Relaxed structures: I-42d SiO2(001) on F-43m GaAs(100)

5 cells of SiO2(001) on 8 of GaAs(100), with [120] along [001]; the film is strained by +3.4% and +3.4% in the plane and −2.1% along its normal. The learned potential PET-MAD placed the film on the substrate, for up to three pairs of terminations. DFT then relaxed up to 6 Å on each side of the interface, with the rest of the substrate held and the rest of the film rigid, and the same atoms of each slab alone.

The interface (64 As, 64 Ga, 100 O and 50 Si atoms), relaxed in r2SCAN+rVV10:
278
Lattice="7.9899 7.9899 0 -7.9899 7.9899 0 0 0 51.84" pbc="T T F"
Ga 0.001 -0.001 6.628
Ga -3.994 3.994 6.628
Ga 3.996 3.994 6.628
Ga 0.001 7.989 6.628
As -0.006 2.286 6.723
As -0.003 5.703 6.722
As -4.001 6.281 6.723
As 3.989 6.281 6.723
As -3.998 9.698 6.722
As 3.992 9.698 6.722
As -0.006 10.276 6.723
As -0.003 13.692 6.722
Ga 1.994 1.995 8.23
Ga -2.001 5.99 8.23
Ga 1.993 5.991 8.229
Ga 5.989 5.99 8.23
Ga -2.002 9.986 8.229
Ga 1.994 9.985 8.23
Ga 5.987 9.986 8.229
Ga 1.993 13.981 8.229
As -2 3.992 9.678
As 1.999 3.991 9.677
As -5.995 7.987 9.678
As -1.996 7.986 9.677
As 1.995 7.987 9.678
As 5.994 7.986 9.677
As -2 11.982 9.678
As 1.999 11.981 9.677
Ga 0 0 11.085
Ga -3.995 3.995 11.085
Ga 0 3.995 11.085
Ga 3.995 3.995 11.085
Ga -3.995 7.99 11.085
Ga 0 7.99 11.085
Ga 3.995 7.99 11.085
Ga 0 11.985 11.085
As 0 1.998 12.498
As -3.995 5.992 12.498
As 0 5.992 12.498
As 3.995 5.992 12.498
As -3.995 9.987 12.498
As 0 9.987 12.498
As 3.995 9.987 12.498
As 0 13.982 12.498
Ga -1.998 1.998 13.91
Ga 1.997 1.997 13.91
Ga -5.992 5.992 13.91
Ga -1.998 5.992 13.91
Ga 1.998 5.992 13.91
Ga 5.992 5.992 13.91
Ga -1.997 9.987 13.91
Ga 1.998 9.987 13.91
As -1.998 3.995 15.322
As 1.998 3.995 15.322
As -5.992 7.99 15.322
As -1.998 7.99 15.322
As 1.997 7.99 15.322
As 5.992 7.99 15.322
As -1.998 11.985 15.322
As 1.997 11.985 15.322
Ga 0 0 16.735
Ga -3.995 3.995 16.735
Ga 0 3.995 16.735
Ga 3.995 3.995 16.735
Ga -3.995 7.99 16.735
Ga 0 7.99 16.735
Ga 3.995 7.99 16.735
Ga 0 11.985 16.735
As 0 1.998 18.147
As -3.995 5.992 18.147
As 0 5.992 18.147
As 3.995 5.992 18.147
As -3.995 9.987 18.147
As 0 9.987 18.147
As 3.995 9.987 18.147
As 0 13.982 18.147
Ga -1.998 1.998 19.56
Ga 1.997 1.997 19.56
Ga -5.992 5.992 19.56
Ga -1.998 5.992 19.56
Ga 1.998 5.992 19.56
Ga 5.992 5.992 19.56
Ga -1.997 9.987 19.56
Ga 1.998 9.987 19.56
As -1.998 3.995 20.972
As 1.998 3.995 20.972
As -5.992 7.99 20.972
As -1.998 7.99 20.972
As 1.997 7.99 20.972
As 5.992 7.99 20.972
As -1.998 11.985 20.972
As 1.997 11.985 20.972
Ga 3.984 7.983 22.347
Ga 0.013 0.014 22.389
Ga 0.014 4.024 22.386
Ga -4 7.999 22.393
Ga -0.006 7.993 22.404
Ga -3.998 11.934 22.407
Ga 0.015 11.949 22.372
Ga 3.981 11.983 22.385
As 4.005 9.958 23.724
As 0.02 2.027 23.762
As -4.054 6.012 23.81
As -0.029 6.014 23.841
As 3.915 5.992 23.758
As 0.054 9.99 23.837
As 0.068 13.946 23.771
As -3.997 9.943 23.885
Ga 5.992 6.06 25.019
Ga 5.991 9.921 25.133
Ga -2.084 5.728 25.209
Ga 2.098 10.121 25.217
Ga 1.938 2.245 25.265
Ga 1.958 6.002 25.307
Ga -1.93 9.972 25.253
Ga 1.993 13.928 25.346
As 6.441 7.922 26.497
As -1.941 7.783 26.587
As -2.198 12.022 26.619
As -2.346 3.768 26.669
As 2.174 4.118 26.802
As 2 8.225 26.793
As 2.341 11.957 26.771
Ga 4.25 7.352 26.924
As -6.256 8.319 26.877
Ga 0.085 12.393 27.248
Ga -0.147 4.271 27.326
Ga -3.956 8.596 27.574
O 0.332 13.925 28.225
O -0.524 5.559 28.571
O 3.761 6.692 28.668
Si -1.323 6.919 28.727
O -3.154 9.84 28.657
Si -2.988 11.425 28.854
Si 0.683 1.038 29.041
Si 3.198 8.151 29.034
O 4.508 9.079 29.329
O -0.857 1.492 29.381
O 1.589 2.322 29.427
O -5.186 5.793 29.428
O -2.775 6.815 29.497
Si 1.22 14.17 29.526
O -0.355 7.891 29.581
O -1.653 12.002 29.591
O 3.731 3.875 29.788
O -6.888 7.758 29.952
O 2.124 8.507 30.18
Si 5.812 9.134 30.304
Si -3.913 6.075 30.398
Si 2.628 2.926 30.521
Si 0.796 7.718 30.697
O 0.562 13.291 30.698
Si -0.736 12.356 30.883
O -3.266 4.756 31.061
O 1.342 6.251 31.061
O 6.196 7.741 31.057
O -0.069 10.933 31.236
O -4.64 9.685 31.273
O 5.393 10.236 31.419
O 1.785 3.766 31.609
O -4.493 7.039 31.557
O -1.634 13.186 31.95
O 0.155 8.387 32.014
Si -3.052 3.605 32.185
Si 1.658 5.23 32.275
Si -4.663 8.452 32.31
Si 6.408 6.783 32.355
Si 0.061 9.925 32.469
O 3.032 5.499 33.09
O 3.57 11.571 33.076
O -0.197 15.051 33.147
O -1.801 3.888 33.163
O -6.012 8.527 33.2
O -3.35 8.552 33.233
O 0.398 5.353 33.268
O 5.156 7.062 33.325
O -1.262 10.241 33.313
O 1.389 10.157 33.305
Si -0.724 4.584 34.128
Si 4.07 6.182 34.128
Si -7.116 7.78 34.128
Si -2.322 9.378 34.128
Si 2.472 10.976 34.128
O 0.031 0.84 35.021
O 0.114 3.53 35.02
O 4.908 5.128 35.02
O -1.567 5.634 35.021
O -6.278 6.726 35.02
O 3.227 7.232 35.021
O -1.484 8.324 35.02
O 3.31 9.922 35.02
O -3.165 10.428 35.021
O 1.629 12.026 35.021
Si 0.075 2.186 35.914
Si -1.524 6.98 35.914
Si 3.27 8.578 35.914
Si -3.121 11.774 35.914
Si 1.672 13.372 35.914
O 1.421 2.145 36.805
O -1.269 2.23 36.81
O 3.525 3.827 36.81
O -4.971 5.341 36.805
O -0.177 6.939 36.805
O -2.866 7.023 36.81
O 4.617 8.537 36.805
O 1.927 8.621 36.81
O -1.775 11.733 36.805
O 0.33 13.415 36.81
Si 2.472 2.986 37.699
Si -3.92 6.182 37.699
Si 0.874 7.78 37.699
Si 5.668 9.378 37.699
Si -0.724 12.574 37.699
O 1.629 4.036 38.592
O -3.082 5.128 38.591
O 1.712 6.726 38.591
O -4.763 7.232 38.592
O 6.506 8.324 38.591
O 0.031 8.83 38.592
O -4.68 9.922 38.591
O 4.824 10.428 38.592
O 0.114 11.52 38.591
O -1.567 13.624 38.592
Si -3.122 3.784 39.485
Si 1.673 5.382 39.485
Si 6.466 6.98 39.485
Si -4.719 8.578 39.485
Si 0.074 10.176 39.485
O -1.768 3.802 40.365
O 0.389 5.37 40.45
O 3.026 5.399 40.365
O 5.183 6.968 40.45
O -6.003 8.566 40.45
O -3.366 8.595 40.365
O -1.209 10.164 40.45
O 1.428 10.193 40.365
O 3.585 11.762 40.45
O -0.17 14.987 40.365
Si -0.829 4.732 41.288
Si 3.965 6.33 41.288
Si -7.221 7.928 41.288
Si -2.427 9.526 41.288
Si 2.367 11.124 41.288
O -0.05 1.193 41.882
O -1.648 5.987 41.882
O 3.146 7.585 41.882
O -3.246 10.781 41.882
O 1.548 12.379 41.882
O -0.276 3.784 42.473
O 4.518 5.382 42.473
O -6.668 6.98 42.473
O -1.874 8.578 42.473
O 2.92 10.176 42.473
Si -0.281 2.284 43.054
Si -1.878 7.078 43.054
Si 2.915 8.676 43.054
Si -3.476 11.872 43.054
Si 1.317 13.47 43.054
O -1.718 1.928 43.715
O 3.076 3.526 43.715
O -3.316 6.722 43.715
O 1.478 8.32 43.715
O -0.12 13.114 43.715
O 0.899 2.171 44.152
O -0.699 6.965 44.152
O 4.095 8.563 44.152
O -2.297 11.759 44.152
O 2.497 13.357 44.152
Si -3.926 5.426 44.452
Si 0.868 7.024 44.452
Si 5.662 8.622 44.452
Si -5.524 10.22 44.452
Si -0.73 11.818 44.452
O -3.129 4.367 45.182
O 1.665 5.965 45.182
O 6.459 7.562 45.182
O -4.727 9.16 45.182
O 0.067 10.758 45.182

The strained slab of I-42d SiO2(001) alone (100 O and 50 Si atoms), relaxed in r2SCAN+rVV10:
150
Lattice="7.9899 7.9899 0 -7.9899 7.9899 0 0 0 30.72" pbc="T T F"
O 4.162 4.181 6.451
O -1.587 4.967 7.296
O -7.152 7.824 7.404
Si -3.447 12.51 7.88
Si -1.498 6.237 8.105
O 4.321 6.236 8.211
Si 3.739 7.644 8.347
O -0.174 7.08 8.422
O 4.712 8.881 8.351
O -1.918 12.207 8.43
Si 0.68 1.053 8.519
O 1.71 2.278 8.485
O -5.223 6.126 8.503
Si -6.724 6.745 8.597
O 2.235 8.079 8.559
O -0.792 1.718 8.695
O -2.715 6.942 8.892
O 0.281 13.513 8.862
O 3.639 4.003 9.16
Si 0.952 7.556 9.466
Si 5.872 9.244 9.465
Si -0.83 12.545 9.534
Si -4.001 6.184 9.565
Si 2.607 2.923 9.671
O -6.907 7.961 9.726
O -3.409 4.778 10.1
O -0.052 11.254 10.146
O 6.233 7.874 10.213
O 1.595 6.324 10.261
O 0.362 8.691 10.425
O -4.608 9.696 10.408
O 5.17 10.274 10.473
O 1.63 3.691 10.743
O -4.581 6.998 10.814
O -1.527 13.312 10.791
Si -3.107 3.679 11.246
Si 0.095 10.08 11.242
Si 1.679 5.168 11.393
Si 6.445 6.805 11.4
Si -4.703 8.477 11.446
O -1.772 3.921 12.125
O -1.25 10.051 12.144
O 3.051 5.365 12.215
O 1.389 10.244 12.201
O 3.59 11.661 12.211
O -0.184 14.993 12.231
O 0.388 5.401 12.327
O 5.145 7.026 12.326
O -6.036 8.629 12.333
O -3.395 8.511 12.371
Si -0.72 4.576 13.16
Si 4.074 6.174 13.16
Si -7.112 7.772 13.16
Si -2.318 9.37 13.16
Si 2.476 10.968 13.16
O 0.035 0.832 14.053
O 0.118 3.522 14.052
O 4.912 5.12 14.052
O -1.563 5.626 14.053
O -6.274 6.718 14.052
O 3.23 7.223 14.053
O -1.48 8.316 14.052
O 3.314 9.914 14.052
O -3.161 10.419 14.053
O 1.633 12.017 14.053
Si 0.078 2.177 14.945
Si -1.52 6.971 14.945
Si 3.274 8.569 14.945
Si -3.117 11.765 14.945
Si 1.676 13.363 14.945
O 1.425 2.136 15.837
O -1.265 2.221 15.842
O 3.529 3.819 15.842
O -4.966 5.333 15.837
O -0.173 6.93 15.837
O -2.862 7.015 15.842
O 4.621 8.528 15.837
O 1.931 8.613 15.842
O -1.771 11.724 15.837
O 0.333 13.407 15.842
Si 2.476 2.978 16.731
Si -3.916 6.174 16.731
Si 0.878 7.772 16.731
Si 5.672 9.37 16.731
Si -0.72 12.566 16.731
O 1.633 4.027 17.624
O -3.078 5.12 17.623
O 1.716 6.718 17.623
O -4.759 7.224 17.624
O 6.51 8.316 17.623
O 0.035 8.821 17.624
O -4.676 9.914 17.623
O 4.829 10.419 17.624
O 0.118 11.512 17.623
O -1.563 13.615 17.624
Si -3.117 3.775 18.517
Si 1.677 5.373 18.517
Si 6.47 6.971 18.517
Si -4.715 8.569 18.517
Si 0.078 10.167 18.517
O -1.764 3.793 19.396
O 3.03 5.391 19.396
O -3.362 8.587 19.396
O 1.432 10.185 19.396
O -0.166 14.979 19.396
O 0.393 5.361 19.482
O 5.187 6.959 19.482
O -5.999 8.557 19.482
O -1.205 10.155 19.482
O 3.589 11.753 19.482
Si -0.825 4.724 20.32
Si 3.969 6.322 20.32
Si -7.216 7.92 20.32
Si -2.423 9.518 20.32
Si 2.371 11.116 20.32
O -0.047 1.185 20.914
O -1.644 5.979 20.914
O 3.15 7.577 20.914
O -3.242 10.773 20.914
O 1.551 12.371 20.914
O -0.272 3.776 21.505
O 4.522 5.374 21.505
O -6.664 6.972 21.505
O -1.87 8.57 21.505
O 2.924 10.168 21.505
Si -0.277 2.275 22.085
Si -1.874 7.069 22.085
Si 2.919 8.667 22.085
Si -3.473 11.863 22.085
Si 1.321 13.461 22.085
O -1.714 1.92 22.747
O 3.08 3.518 22.747
O -3.312 6.714 22.747
O 1.482 8.312 22.747
O -0.116 13.105 22.747
O 0.903 2.163 23.184
O -0.695 6.957 23.184
O 4.099 8.555 23.184
O -2.293 11.751 23.184
O 2.501 13.349 23.184
Si -3.922 5.418 23.484
Si 0.872 7.016 23.484
Si 5.666 8.614 23.484
Si -5.52 10.212 23.484
Si -0.726 11.81 23.484
O -3.125 4.358 24.214
O 1.669 5.956 24.214
O 6.463 7.554 24.214
O -4.723 9.152 24.214
O 0.071 10.75 24.214

The interface (64 As, 64 Ga, 100 O and 50 Si atoms), relaxed in r2SCAN+rVV10:
278
Lattice="7.9899 7.9899 0 -7.9899 7.9899 0 0 0 53.76" pbc="T T F"
As 0.002 5.972 6.521
As -3.993 9.967 6.521
As 3.997 9.967 6.521
As 0.002 13.962 6.521
Ga -1.498 5.989 8.307
Ga 1.494 5.989 8.313
Ga -5.493 9.984 8.307
Ga -2.501 9.984 8.313
Ga 2.497 9.984 8.307
Ga 5.489 9.984 8.313
Ga -1.498 13.979 8.307
Ga 1.494 13.979 8.313
As -1.999 3.994 9.633
As 1.998 3.991 9.634
As -5.993 7.989 9.633
As -1.997 7.986 9.634
As 1.996 7.989 9.633
As 5.993 7.986 9.634
As -1.998 11.984 9.633
As 1.998 11.981 9.634
Ga 0 0.022 11.066
Ga -3.995 4.017 11.066
Ga -0.001 3.974 11.065
Ga 3.995 4.017 11.066
Ga -3.996 7.969 11.065
Ga 0 8.012 11.066
Ga 3.994 7.969 11.065
Ga -0.001 11.964 11.065
As 0 1.998 12.481
As -3.995 5.992 12.481
As 0 5.992 12.481
As 3.995 5.992 12.481
As -3.995 9.987 12.481
As 0 9.987 12.481
As 3.995 9.987 12.481
As 0 13.982 12.481
Ga -1.998 1.998 13.893
Ga 1.997 1.997 13.893
Ga -5.992 5.992 13.893
Ga -1.998 5.992 13.893
Ga 1.998 5.992 13.893
Ga 5.992 5.992 13.893
Ga -1.997 9.987 13.893
Ga 1.998 9.987 13.893
As -1.998 3.995 15.306
As 1.998 3.995 15.306
As -5.992 7.99 15.306
As -1.998 7.99 15.306
As 1.997 7.99 15.306
As 5.992 7.99 15.306
As -1.998 11.985 15.306
As 1.997 11.985 15.306
Ga 0 0 16.718
Ga -3.995 3.995 16.718
Ga 0 3.995 16.718
Ga 3.995 3.995 16.718
Ga -3.995 7.99 16.718
Ga 0 7.99 16.718
Ga 3.995 7.99 16.718
Ga 0 11.985 16.718
As 0 1.998 18.131
As -3.995 5.992 18.131
As 0 5.992 18.131
As 3.995 5.992 18.131
As -3.995 9.987 18.131
As 0 9.987 18.131
As 3.995 9.987 18.131
As 0 13.982 18.131
Ga -1.998 1.998 19.543
Ga 1.997 1.997 19.543
Ga -5.992 5.992 19.543
Ga -1.998 5.992 19.543
Ga 1.998 5.992 19.543
Ga 5.992 5.992 19.543
Ga -1.997 9.987 19.543
Ga 1.998 9.987 19.543
As -1.998 3.995 20.956
As 1.998 3.995 20.956
As -5.992 7.99 20.956
As -1.998 7.99 20.956
As 1.997 7.99 20.956
As 5.992 7.99 20.956
As -1.998 11.985 20.956
As 1.997 11.985 20.956
Ga 0 0 22.368
Ga -3.995 3.995 22.368
Ga 0 3.995 22.368
Ga 3.995 3.995 22.368
Ga -3.995 7.99 22.368
Ga 0 7.99 22.368
Ga 3.995 7.99 22.368
Ga 0 11.985 22.368
As 4.017 9.998 23.734
As 0.015 2.006 23.775
As -4.008 5.975 23.816
As 0.048 5.997 23.784
As 4.063 5.967 23.795
As -3.999 10.001 23.785
As 0.068 9.999 23.767
As 0.052 13.978 23.826
Ga -2.012 2.025 25.143
Ga -1.942 10.073 25.121
Ga 1.988 2.073 25.238
Ga 2.062 5.753 25.189
Ga -1.963 6.081 25.161
Ga 2.084 10.09 25.184
Ga -1.929 13.921 25.265
Ga 2.015 13.946 25.33
As 2.155 7.938 26.384
As -1.986 8.102 26.543
As -2.144 4.062 26.553
As -5.896 8.052 26.649
As 6.099 8.05 26.585
As -1.915 11.903 26.724
As 1.721 3.935 26.767
As 1.919 11.913 26.823
Ga 0.178 8.164 27.619
Ga 4.065 7.488 27.742
Ga 3.879 3.88 27.84
Ga 0.105 0.194 28.046
Ga -4.048 4.716 28.003
Ga -3.895 8.411 28.11
Ga -0.04 11.496 28.379
Ga -1.326 3.29 28.651
O -4.08 10.198 29.065
As 4.497 5.766 29.26
O -0.32 14.999 29.453
O -2.795 3.961 29.629
As -4.276 6.572 29.571
As -0.487 9.1 29.585
As 0.259 2.014 29.69
O 1.038 9.648 30.486
Si -2.639 5.268 30.646
Si 7.424 7.982 30.719
Si -4.224 10.393 30.717
Si 0.842 11.275 30.665
O -1.057 5.397 31.029
Si 3 5.457 30.984
O 3.08 3.825 31.108
O 1.466 5.983 31.17
O 2.261 11.83 31.241
O -5.195 9.255 31.323
O 5.955 7.805 31.414
O -2.746 10.235 31.364
O -0.392 11.547 31.708
O -7.397 7.802 31.856
O -3.432 5.033 32.031
Si 0.145 5.725 32.097
O 3.881 6.135 32.162
Si -1.604 10.725 32.414
Si -6.222 8.737 32.466
Si 3.237 12.206 32.483
Si 5.01 7.207 32.596
O -0.385 6.96 32.999
O 0.569 4.52 33.089
O -0.938 9.497 33.222
O 3.862 10.922 33.197
O 1.055 1.959 33.257
O 4.173 8.374 33.303
O -5.329 7.826 33.446
O -2.4 11.731 33.378
O 2.378 13.12 33.484
O 5.955 6.421 33.641
Si 0.893 3.314 34.118
Si -0.677 8.145 34.072
Si 4.087 9.698 34.2
Si -5.487 6.491 34.334
Si -2.244 12.983 34.369
O 2.278 3.467 34.957
O -2.017 7.948 34.977
O 0.629 8.209 35.032
O 5.457 9.772 35.047
O -0.365 3.27 35.127
O 2.811 9.706 35.171
O -0.893 12.756 35.206
O 1.132 14.602 35.166
O 4.417 5.024 35.269
O -4.174 6.403 35.251
Si -1.481 2.512 36.022
Si 3.313 4.11 36.022
Si -3.079 7.306 36.022
Si 1.715 8.904 36.022
Si 0.117 13.698 36.022
O -0.642 1.458 36.914
O -2.324 3.562 36.915
O 2.47 5.16 36.915
O -2.24 6.252 36.914
O 2.554 7.85 36.914
O -3.922 8.356 36.915
O 0.872 9.954 36.915
O -3.838 11.046 36.914
O 0.956 12.644 36.914
O -0.726 14.748 36.915
Si -2.28 4.908 37.808
Si 2.514 6.506 37.808
Si 7.308 8.104 37.808
Si -3.878 9.702 37.808
Si 0.916 11.3 37.808
O -0.933 4.867 38.699
O -3.623 4.952 38.704
O 1.171 6.55 38.704
O 3.861 6.465 38.699
O -7.325 8.063 38.699
O 5.965 8.148 38.704
O -5.221 9.746 38.704
O -2.531 9.661 38.699
O -0.427 11.344 38.704
O 2.263 11.259 38.699
Si 0.117 5.708 39.593
Si 4.911 7.306 39.593
Si -6.275 8.904 39.593
Si -1.481 10.502 39.593
Si 3.313 12.1 39.593
O 0.872 1.964 40.486
O 0.956 4.654 40.485
O 5.75 6.252 40.485
O -0.726 6.758 40.486
O -5.436 7.85 40.485
O 4.068 8.356 40.486
O -0.642 9.448 40.485
O 4.152 11.046 40.485
O -2.324 11.552 40.486
O 2.47 13.15 40.486
Si 0.916 3.31 41.379
Si -5.476 6.506 41.379
Si -0.682 8.104 41.379
Si 4.112 9.702 41.379
Si -2.28 12.898 41.379
O -0.368 3.298 42.344
O 2.27 3.328 42.258
O 4.426 4.896 42.344
O -4.122 6.524 42.258
O -1.966 8.092 42.344
O 0.672 8.122 42.258
O 2.828 9.69 42.344
O 5.465 9.72 42.258
O -0.926 12.916 42.258
O 1.23 14.484 42.344
Si -1.585 2.66 43.182
Si 3.209 4.258 43.182
Si -3.183 7.454 43.182
Si 1.611 9.052 43.182
Si 0.013 13.846 43.182
O -2.405 3.915 43.776
O 2.389 5.513 43.776
O -4.003 8.709 43.776
O 0.791 10.307 43.776
O -0.807 15.101 43.776
O -1.032 1.713 44.367
O -2.63 6.507 44.367
O 2.164 8.104 44.367
O -4.228 11.3 44.367
O 0.566 12.898 44.367
Si -2.635 5.006 44.947
Si 2.159 6.604 44.947
Si 6.953 8.202 44.947
Si -4.233 9.8 44.947
Si 0.561 11.398 44.947
O -4.072 4.65 45.609
O 0.722 6.248 45.609
O 5.516 7.846 45.609
O -5.67 9.444 45.609
O -0.876 11.042 45.609
O -1.455 4.894 46.046
O 3.338 6.492 46.046
O -7.847 8.09 46.046
O -3.053 9.688 46.046
O 1.741 11.286 46.046
Si 0.112 4.952 46.346
Si 4.906 6.55 46.346
Si -6.28 8.148 46.346
Si -1.486 9.746 46.346
Si 3.308 11.344 46.346
O 0.909 3.893 47.076
O -5.483 7.089 47.076
O -0.689 8.687 47.076
O 4.104 10.285 47.076
O -2.287 13.481 47.076
